Relaxed surfaces of Y4ZrN5 (I4/m)

Miller indices refer to the conventional cell with roughly a = 7.7 Å, c = 4.9 Å. A slab's termination, or an adsorbate's site, needn't be the most stable one. Unless it was free, the lattice is the bulk crystal's, which may come from another functional.

A (001) slab with O added as an adsorbate (20 N, 1 O, 16 Y and 4 Zr atoms), relaxed in r2SCAN with the first 20 atoms held:
41
Lattice="7.6168 0 0 0 7.6168 0 0 0 22.5365" pbc="T T F"
Y 5.319 0.804 6.432
N 3.086 1.64 6.446
Y 0.804 2.298 6.432
N 5.977 3.086 6.446
N 1.64 4.531 6.446
Y 6.813 5.319 6.432
N 4.531 5.977 6.446
Y 2.298 6.813 6.432
N 0 0 6.552
Zr 3.808 3.808 6.623
Zr 0 0 8.74
N 5.416 0.735 8.763
Y 3.039 1.513 8.828
N 0.735 2.201 8.763
Y 6.104 3.039 8.828
N 3.808 3.808 8.765
Y 1.513 4.578 8.828
N 6.882 5.416 8.763
Y 4.578 6.104 8.828
N 2.201 6.882 8.763
N 3.075 1.638 11.185
Y 0.796 2.296 11.23
N 6.013 3.069 11.236
N 1.624 4.537 11.207
Y 5.285 0.784 11.257
Zr 3.768 3.795 11.342
Y 6.87 5.306 11.257
N 4.54 6.048 11.267
Y 2.302 6.85 11.299
N 0.003 7.588 11.261
Zr 0.003 0.01 13.431
N 0.594 2.057 13.435
N 3.924 3.867 13.356
N 5.468 0.701 13.588
Y 6.095 2.996 13.628
N 6.861 5.394 13.583
N 2.136 6.919 13.65
Y 4.623 6.12 13.663
Y 2.864 1.683 14.043
Y 1.545 4.56 13.959
O 2.205 3.159 15.366

A (001) slab with O added as an adsorbate (20 N, 1 O, 16 Y and 4 Zr atoms), relaxed in r2SCAN with the first 20 atoms held:
41
Lattice="7.6168 0 0 0 7.6168 0 0 0 22.5365" pbc="T T F"
Y 5.319 0.804 6.432
N 3.086 1.64 6.446
Y 0.804 2.298 6.432
N 5.977 3.086 6.446
N 1.64 4.531 6.446
Y 6.813 5.319 6.432
N 4.531 5.977 6.446
Y 2.298 6.813 6.432
N 0 0 6.552
Zr 3.808 3.808 6.623
Zr 0 0 8.74
N 5.416 0.735 8.763
Y 3.039 1.513 8.828
N 0.735 2.201 8.763
Y 6.104 3.039 8.828
N 3.808 3.808 8.765
Y 1.513 4.578 8.828
N 6.882 5.416 8.763
Y 4.578 6.104 8.828
N 2.201 6.882 8.763
N 0 -0.001 10.955
Y 5.37 0.753 11.254
N 3.075 1.61 11.266
Y 0.753 2.246 11.254
N 6.007 3.074 11.266
Zr 3.809 3.808 11.335
N 1.611 4.542 11.266
Y 6.864 5.37 11.254
N 4.542 6.006 11.266
Y 2.247 6.863 11.254
N 3.808 3.808 13.451
N 5.357 0.745 13.563
N 0.746 2.258 13.564
N 6.871 5.356 13.564
N 2.26 6.87 13.563
Y 3.019 1.497 13.66
Y 6.119 3.018 13.66
Y 1.498 4.596 13.66
Y 4.598 6.118 13.66
Zr 0 7.615 14.016
O 7.616 7.614 15.797

A (001) slab (20 N, 16 Y and 4 Zr atoms), relaxed in r2SCAN with the first 20 atoms held:
40
Lattice="7.6168 0 0 0 7.6168 0 0 0 22.5365" pbc="T T F"
Y 5.319 0.804 6.432
N 3.086 1.64 6.446
Y 0.804 2.298 6.432
N 5.977 3.086 6.446
N 1.64 4.531 6.446
Y 6.813 5.319 6.432
N 4.531 5.977 6.446
Y 2.298 6.813 6.432
N 0 0 6.552
Zr 3.808 3.808 6.623
Zr 0 0 8.74
N 5.416 0.735 8.763
Y 3.039 1.513 8.828
N 0.735 2.201 8.763
Y 6.104 3.039 8.828
N 3.808 3.808 8.765
Y 1.513 4.578 8.828
N 6.882 5.416 8.763
Y 4.578 6.104 8.828
N 2.201 6.882 8.763
Y 5.321 0.77 11.203
Y 0.77 2.296 11.203
Y 6.847 5.321 11.203
Y 2.296 6.847 11.203
N 0 0 11.271
N 3.073 1.607 11.271
N 6.011 3.073 11.271
Zr 3.808 3.808 11.289
N 1.607 4.544 11.271
N 4.544 6.011 11.271
Zr 0 0 13.409
N 3.809 3.809 13.48
N 5.449 0.723 13.583
Y 3.004 1.511 13.599
N 0.723 2.168 13.583
Y 6.106 3.004 13.599
Y 1.511 4.614 13.6
N 6.895 5.448 13.583
Y 4.614 6.105 13.599
N 2.168 6.894 13.583
